Relaxed surfaces of Co3Se4 (Fd-3m)

Miller indices refer to the conventional cell with roughly a = 10.0 Å. A slab's termination, or an adsorbate's site, needn't be the most stable one. Unless it was free, the lattice is the bulk crystal's, which may come from another functional.

A (100) slab with F added as an adsorbate (12 Co, 1 F and 16 Se atoms, net moment 1 μB), relaxed in r2SCAN with the first 15 atoms held:
29
Lattice="7.0596 0 0 0 7.0596 0 0 0 24.2408" pbc="T T F"
Se 3.197 3.614 5.264
Se 3.489 0.276 5.985
Co 3.478 5.271 6.706
Co 1.882 3.476 7.095
Se 5.341 1.622 8.235
Se 5.287 5.474 8.274
Co 3.533 0.074 8.371
Se 1.705 5.44 8.444
Co 7.013 0.036 8.45
Se 1.738 1.61 8.494
Co 5.295 3.53 9.622
Se 0.168 0 10.752
Se 3.362 0 10.752
Co 1.765 1.765 10.87
Co 1.765 5.295 10.87
Se 3.345 3.529 10.944
Se 0.156 3.539 10.989
Co 5.298 7.007 12.131
Se 1.773 5.135 13.249
Se 1.824 1.909 13.271
Co 3.566 3.556 13.263
Se 5.291 1.936 13.392
Co 7.053 3.574 13.358
Se 5.26 5.111 13.517
Co 1.871 7.019 14.81
Co 0.017 1.62 14.929
F 3.545 0.04 15.374
Se 0.056 3.66 15.742
Se 0.03 6.874 16.207

A (100) slab with F added as an adsorbate (12 Co, 1 F and 16 Se atoms, net moment 0.8 μB), relaxed in r2SCAN with the first 15 atoms held:
29
Lattice="7.0596 0 0 0 7.0596 0 0 0 24.2408" pbc="T T F"
Se 3.197 3.614 5.264
Se 3.489 0.276 5.985
Co 3.478 5.271 6.706
Co 1.882 3.476 7.095
Se 5.341 1.622 8.235
Se 5.287 5.474 8.274
Co 3.533 0.074 8.371
Se 1.705 5.44 8.444
Co 7.013 0.036 8.45
Se 1.738 1.61 8.494
Co 5.295 3.53 9.622
Se 0.168 0 10.752
Se 3.362 0 10.752
Co 1.765 1.765 10.87
Co 1.765 5.295 10.87
Se 0.178 3.563 10.987
Se 3.353 3.572 11.026
Co 5.295 6.961 12.053
Se 5.284 1.949 13.07
Se 1.781 1.89 13.191
Se 1.746 5.113 13.299
Co 0.027 3.499 13.373
Co 3.499 3.532 13.397
Se 5.306 5.138 13.549
Co 0.013 1.077 14.524
F 3.565 3.105 15.364
Co 4.964 1.853 15.569
Se 5.742 6.564 15.639
Se 7.005 3.072 15.796

A (100) slab (12 Co and 16 Se atoms), relaxed in r2SCAN with the first 15 atoms held:
28
Lattice="7.0596 0 0 0 7.0596 0 0 0 24.2408" pbc="T T F"
Se 3.197 3.614 5.264
Se 3.489 0.276 5.985
Co 3.478 5.271 6.706
Co 1.882 3.476 7.095
Se 5.341 1.622 8.235
Se 5.287 5.474 8.274
Co 3.533 0.074 8.371
Se 1.705 5.44 8.444
Co 7.013 0.036 8.45
Se 1.738 1.61 8.494
Co 5.295 3.53 9.622
Se 0.168 0 10.752
Se 3.362 0 10.752
Co 1.765 1.765 10.87
Co 1.765 5.295 10.87
Se 3.344 3.526 10.945
Se 0.153 3.537 10.998
Co 5.298 7.026 12.136
Se 1.793 5.129 13.242
Se 1.82 1.901 13.289
Co 3.571 3.548 13.262
Co 7.055 3.592 13.374
Se 5.295 1.929 13.456
Se 5.24 5.129 13.516
Co 1.646 6.995 14.638
Co 0.033 1.721 15.031
Se 0.051 3.786 15.761
Se 0.307 0.043 16.453
